Relaxed structures from a DFT study of the aqueous equilibrium [In(H2O)6]³⁺ + C4H4O5²⁻ ⇌ [In(C4H4O5)(H2O)3]⁺ + 3 H2O; ligand, in any protonation state: L-malate

They can include metastable forms and fragments. Learned potentials proposed many of the starting structures.

A dissolved species (4 C, 16 H, 1 In and 11 O atoms, charge +1, singlet), relaxed in B3LYP-D4 in a continuum of water:
32
pbc="F F F"
In -0.309 0.81 -1.111
O 0.804 -1.53 3.713
C 0.749 -2.253 2.497
C -0.71 -2.368 1.969
C -1.171 -1.054 1.368
O -1.676 -0.17 2.099
O -0.94 -0.906 0.114
C 1.637 -1.583 1.434
O 1.982 -0.39 1.683
O 1.896 -2.22 0.384
H 1.116 -3.275 2.678
H -1.349 -2.651 2.816
H -0.748 -3.155 1.205
O -2.151 0.415 -2.276
O 0.452 1.168 -3.251
O 1.024 -0.95 -1.795
O -1.544 1.826 0.481
O -0.451 3.116 -1.698
O 1.529 1.421 -0.091
H 1.166 -0.652 3.484
H -2.972 0.481 -1.758
H -2.276 0.98 -3.058
H 1.3 0.726 -3.427
H 0.579 2.112 -3.443
H 1.394 -1.437 -1.004
H 0.519 -1.614 -2.294
H -1.129 2.612 0.873
H -1.674 1.151 1.225
H 0.188 3.649 -1.195
H -1.319 3.504 -1.498
H 2.276 1.53 -0.704
H 1.808 0.708 0.58

A dissolved species (4 C, 12 H, 1 In and 9 O atoms, charge +1, singlet), relaxed in B3LYP-D4 in a continuum of water:
26
pbc="F F F"
In -0.399 -0.281 -0.632
O -0.661 0.969 1.33
C 0.599 1.607 1.584
C 1.623 0.639 2.183
C 1.994 -0.634 1.42
O 1.263 -1.066 0.441
O 2.993 -1.258 1.799
C 1.062 2.214 0.251
O 0.581 1.679 -0.814
O 1.867 3.15 0.265
H 0.445 2.435 2.29
H 1.241 0.304 3.163
H 2.552 1.189 2.391
O -2.121 0.578 -1.735
O -0.518 -2.401 -1.479
O 0.699 -0.271 -2.658
O -2.154 -1.178 0.544
H -0.974 0.508 2.127
H -2.873 -0.025 -1.875
H -1.888 0.925 -2.614
H -0.784 -3.069 -0.824
H -1.152 -2.492 -2.212
H 0.898 0.639 -2.935
H 0.249 -0.69 -3.41
H -1.872 -1.636 1.355
H -2.672 -1.833 0.046

A dissolved species (4 C, 14 H, 1 In and 10 O atoms, charge +1, singlet), relaxed in B3LYP-D4 in a continuum of water:
29
pbc="F F F"
In 0.091 -2.047 0.21
O 1.12 1.779 0.968
C 0.467 2.539 -0.032
C 0.687 1.918 -1.427
C 0.133 0.507 -1.522
O -0.947 0.274 -2.098
O 0.844 -0.389 -0.933
C -1.029 2.665 0.266
O -1.67 1.87 0.93
O -1.561 3.737 -0.298
H 0.88 3.558 -0.061
H 1.77 1.898 -1.61
H 0.209 2.564 -2.175
O -0.399 -3.756 1.224
O -1.197 -2.347 -1.613
O -1.645 -0.85 1.042
O 1.365 -0.906 1.697
O 1.851 -3.106 -0.766
H 1.2 2.314 1.773
H -2.525 3.764 -0.14
H -0.066 -3.699 2.133
H -2.096 -2.663 -1.426
H -1.283 -1.411 -1.956
H -1.838 -1.083 1.965
H -1.546 0.134 1.025
H 1.079 -0.988 2.622
H 1.274 0.051 1.46
H 2.253 -3.805 -0.223
H 2.58 -2.522 -1.038

A dissolved species (4 C, 10 H, 1 In and 8 O atoms, charge +1, singlet), relaxed in B3LYP-D4 in a continuum of water:
23
pbc="F F F"
In -0.745 0.147 -0.671
O 0.134 0.74 1.32
C 1.556 0.515 1.19
C 1.919 -0.965 1.338
C 1.288 -2 0.401
O 0.267 -1.696 -0.339
O 1.763 -3.141 0.406
C 1.993 1.1 -0.167
O 1.097 1.162 -1.097
O 3.164 1.451 -0.31
H 2.069 1.085 1.975
H 3.011 -1.069 1.266
H 1.65 -1.28 2.361
O -2.626 -0.777 0.008
O -1.862 2.047 -0.84
O -1.208 -0.356 -2.761
H -2.817 1.991 -0.658
H -1.039 0.356 -3.405
H -3.254 -0.186 0.462
H -1.52 2.76 -0.272
H -2.508 -1.549 0.589
H -2.122 -0.651 -2.921
H -0.213 0.315 2.125

A dissolved species with 12 outer waters (4 C, 34 H, 1 In and 20 O atoms, charge +1, singlet), relaxed in B3LYP-D4 in a continuum of water:
59
pbc="F F F"
In -0.102 0.875 0.265
O 1.036 0.197 2.063
C 2.424 0.171 1.699
C 2.801 -1.129 0.974
C 1.913 -1.56 -0.186
O 0.982 -0.803 -0.617
O 2.129 -2.681 -0.709
C 2.752 1.422 0.857
O 1.769 1.982 0.236
O 3.92 1.811 0.799
H 3.031 0.243 2.612
H 3.831 -1.047 0.591
H 2.814 -1.955 1.699
O -1.857 -0.346 0.726
O -1.174 2.478 1.246
O -0.595 1.26 -1.797
H -1.963 2.797 0.711
H -0.95 2.162 -2.042
H -2.63 -0.119 0.184
H -0.631 3.301 1.435
H -1.721 -1.351 0.648
H -1.093 0.514 -2.238
H 0.723 -0.723 2.399
O -1.376 -2.876 0.628
H -1.043 -3.099 -0.275
H -2.133 -3.481 0.82
O 1.181 4.392 -0.904
H 1.902 4.894 -1.313
H 1.574 3.538 -0.605
O -3.47 -4.545 1.199
H -3.31 -5.054 2.01
H -4.29 -4.058 1.378
O -1.211 3.792 -2.177
H -0.358 4.115 -1.802
H -1.292 4.171 -3.085
O 0.231 4.692 1.65
H 0.597 4.795 0.74
H -0.352 5.455 1.783
O 2.145 -3.915 3.313
H 1.833 -4.702 3.784
H 2.499 -4.249 2.45
O -1.693 -0.926 -2.843
H -1.193 -1.714 -2.521
H -2.608 -1.081 -2.566
O -0.316 -3.182 -1.888
H -0.348 -4.027 -2.36
H 0.624 -3.057 -1.603
O 3.15 -4.664 0.872
H 2.814 -3.962 0.26
H 2.786 -5.493 0.528
O 0.166 -2.098 2.811
H 0.88 -2.759 2.997
H -0.327 -2.456 2.038
O -1.447 4.836 -4.708
H -2.338 5.171 -4.899
H -1.288 4.167 -5.392
O -3.113 3.453 -0.263
H -3.755 2.794 -0.571
H -2.53 3.636 -1.041

A dissolved species with 12 outer waters (4 C, 36 H, 1 In and 21 O atoms, charge +1, singlet), relaxed in B3LYP-D4 in a continuum of water:
62
pbc="F F F"
In -0.591 0.429 0.237
O -1.029 1.538 2.26
C 0.024 2.467 2.5
C 1.244 1.794 3.138
C 1.691 0.486 2.505
O 1.287 0.173 1.321
O 2.472 -0.248 3.138
C 0.342 3.153 1.166
O -0.151 2.604 0.117
O 1.037 4.179 1.16
H -0.328 3.26 3.178
H 1.044 1.599 4.201
H 2.103 2.484 3.107
O -2.298 0.894 -1.078
O -0.305 -1.697 -0.294
O 0.725 0.569 -1.677
O -2.283 -0.691 1.313
H -1.184 0.964 3.072
H -2.855 0.087 -1.225
H -2.086 1.282 -1.97
H 0.604 -2.093 -0.345
H -0.79 -2.004 -1.103
H 0.81 1.493 -2.012
H 0.351 0.064 -2.443
H -1.851 -1.378 1.881
H -2.802 -1.177 0.633
O 0.479 3.24 -2.394
H 0.155 3.182 -1.461
H 1.202 3.898 -2.32
O -1.307 -0.012 4.378
H -2.209 -0.035 4.733
H -1.159 -0.907 3.989
O 2.324 4.972 -1.198
H 1.846 4.738 -0.367
H 2.221 5.931 -1.285
O -3.508 -1.524 -1.035
H -2.925 -2.081 -1.6
H -4.421 -1.75 -1.267
O 1.762 -2.803 2.422
H 2.139 -1.921 2.675
H 2.178 -3.444 3.018
O -0.906 -2.347 2.989
H 0.038 -2.557 2.777
H -1.296 -3.17 3.319
O 3.167 -0.44 -0.661
H 2.496 -0.099 -1.286
H 2.725 -0.248 0.193
O -1.662 1.944 -3.489
H -2.328 2.453 -3.975
H -0.924 2.565 -3.286
O -1.495 -2.652 -2.534
H -1.172 -1.945 -3.14
H -0.802 -3.356 -2.538
O 0.572 -4.435 -2.185
H 1.134 -4.657 -2.942
H 1.161 -3.955 -1.56
O -0.486 -0.488 -3.889
H 0.04 -0.558 -4.699
H -0.99 0.357 -3.96
O 2.077 -2.955 -0.327
H 2.619 -2.155 -0.531
H 2.072 -3.017 0.657

A dissolved species with 12 outer waters (4 C, 38 H, 1 In and 22 O atoms, charge +1, singlet), relaxed in B3LYP-D4 in a continuum of water:
65
pbc="F F F"
In 1.142 -1.329 -0.477
O 1.653 2.602 -0.855
C 0.831 2.999 -1.928
C 1.031 2.061 -3.143
C 0.682 0.619 -2.816
O -0.424 0.126 -3.129
O 1.579 -0.026 -2.165
C -0.647 3.028 -1.542
O -1.111 2.382 -0.608
O -1.367 3.79 -2.327
H 1.093 4.017 -2.262
H 2.09 2.118 -3.432
H 0.413 2.426 -3.973
O 1.104 -2.52 1.249
O -0.2 -2.388 -1.873
O -0.662 -0.144 0.104
O 2.282 0.323 0.519
O 2.942 -2.443 -1.241
H 1.422 3.081 -0.017
H -2.37 3.624 -2.19
H 1.266 -1.926 2
H -1.036 -2.743 -1.428
H -0.485 -1.656 -2.472
H -0.879 -0.206 1.079
H -0.652 0.821 -0.121
H 1.81 0.562 1.374
H 2.152 1.107 -0.072
H 3.369 -2.937 -0.489
H 3.622 -1.864 -1.622
O 1.059 0.944 2.794
H 1.674 0.487 3.423
H 0.196 0.481 2.851
O 2.978 -0.356 4.226
H 3.524 -0.648 3.453
H 2.692 -1.174 4.659
O 1.187 3.504 1.65
H 1.096 2.647 2.126
H 0.355 3.972 1.813
O -2.384 -3.234 -0.656
H -2.895 -2.397 -0.722
H -2.101 -3.267 0.29
O -1.431 -0.4 2.637
H -2.334 -0.039 2.458
H -1.516 -1.379 2.569
O -3.291 -0.595 -0.697
H -3.393 -0.175 -1.58
H -2.341 -0.455 -0.486
O -3.858 3.158 -2.234
H -4.223 3.049 -1.343
H -3.695 2.239 -2.568
O 3.562 -3.538 1.104
H 3.711 -4.468 1.326
H 2.6 -3.337 1.279
O -3.11 0.708 -3.15
H -2.131 0.61 -3.23
H -3.481 0.349 -3.97
O -1.396 -3.09 1.921
H -0.43 -2.979 1.675
H -1.438 -3.85 2.52
O 4.394 -0.978 1.944
H 4.238 -1.919 1.718
H 3.812 -0.486 1.331
O -3.831 0.614 1.745
H -4.653 0.282 2.137
H -3.794 0.216 0.843
